Relaxed structures: Fm-3m Pt(111) on Pm-3m CuAu3(111)

4 cells of Pt(111) on 1 of CuAu3(111), with [1-10] along [10-1]; the film is strained by +1.6% and +1.6% in the plane and −1.9% along its normal. The learned potential PET-MAD placed the film on the substrate, for up to three pairs of terminations. DFT then relaxed up to 6 Å on each side of the interface, with the rest of the substrate held and the rest of the film rigid, and the same atoms of each slab alone.

The interface (Au15Cu5Pt24), relaxed in r2SCAN+rVV10:
44
Lattice="5.6551 0 0 -2.8276 4.8975 0 0 0 35.84" pbc="T T F"
Au 1.398 0.812 6.596
Au 4.26 0.805 6.596
Au 2.833 3.287 6.596
Cu 0.002 3.27 6.774
Cu 5.649 0.004 8.948
Au 2.827 0.01 8.976
Au 1.422 2.447 8.974
Au 4.235 2.446 8.975
Au 0 1.633 11.274
Cu 2.827 1.633 11.274
Au -1.414 4.081 11.274
Au 1.414 4.081 11.274
Au 1.399 0.815 13.568
Au 4.232 0.816 13.569
Cu -0.013 3.266 13.571
Au 2.814 3.268 13.57
Au 1.381 2.45 15.84
Au 4.233 2.453 15.84
Au -0.021 4.877 15.839
Cu 2.805 4.893 15.947
Pt -0.015 1.603 18.115
Pt 2.813 1.618 18.147
Pt -1.445 4.077 18.115
Pt 1.412 4.075 18.115
Pt 1.385 0.805 20.363
Pt 4.218 0.805 20.362
Pt -0.027 3.255 20.361
Pt 2.801 3.257 20.362
Pt 1.4 2.429 22.58
Pt 4.228 2.429 22.58
Pt -0.013 4.878 22.58
Pt 2.814 4.878 22.574
Pt 0.004 1.603 24.77
Pt 2.832 1.603 24.77
Pt -1.409 4.052 24.77
Pt 1.418 4.052 24.77
Pt 1.419 0.788 26.974
Pt 4.247 0.788 26.974
Pt 0.005 3.237 26.974
Pt 2.833 3.237 26.974
Pt 1.421 2.425 29.215
Pt 4.249 2.425 29.215
Pt 0.007 4.874 29.215
Pt 2.835 4.874 29.215

The strained slab of Fm-3m Pt(111) alone (Pt24), relaxed in r2SCAN+rVV10:
24
Lattice="5.6551 0 0 -2.8276 4.8975 0 0 0 25.6" pbc="T T F"
Pt -0.055 1.636 7.272
Pt 2.773 1.636 7.272
Pt -1.468 4.085 7.272
Pt 1.359 4.085 7.272
Pt 1.361 0.816 9.517
Pt 4.189 0.816 9.517
Pt -0.052 3.265 9.517
Pt 2.775 3.265 9.517
Pt 1.386 2.432 11.712
Pt 4.214 2.432 11.712
Pt -0.028 4.881 11.712
Pt 2.8 4.881 11.712
Pt -0.021 1.613 13.901
Pt 2.806 1.613 13.901
Pt -1.435 4.061 13.901
Pt 1.392 4.061 13.901
Pt 1.393 0.798 16.104
Pt 4.221 0.798 16.104
Pt -0.02 3.247 16.104
Pt 2.807 3.247 16.104
Pt 1.395 2.435 18.346
Pt 4.223 2.435 18.346
Pt -0.018 4.883 18.346
Pt 2.809 4.883 18.346
